Relaxed crystal structures

SrAl2S4 (Cccm), relaxed in r2SCAN+rVV10:
{"group": "Cccm", "cell": {"a": 5.923, "b": 10.463, "c": 10.501}, "sites": [["Sr", "4a", 0, 0, 0.25], ["Al", "8l", 0.0011, 0.2608, 0], ["S", "8k", 0.25, 0.25, 0.1629], ["S", "8l", 0.2343, 0.9124, 0]]}
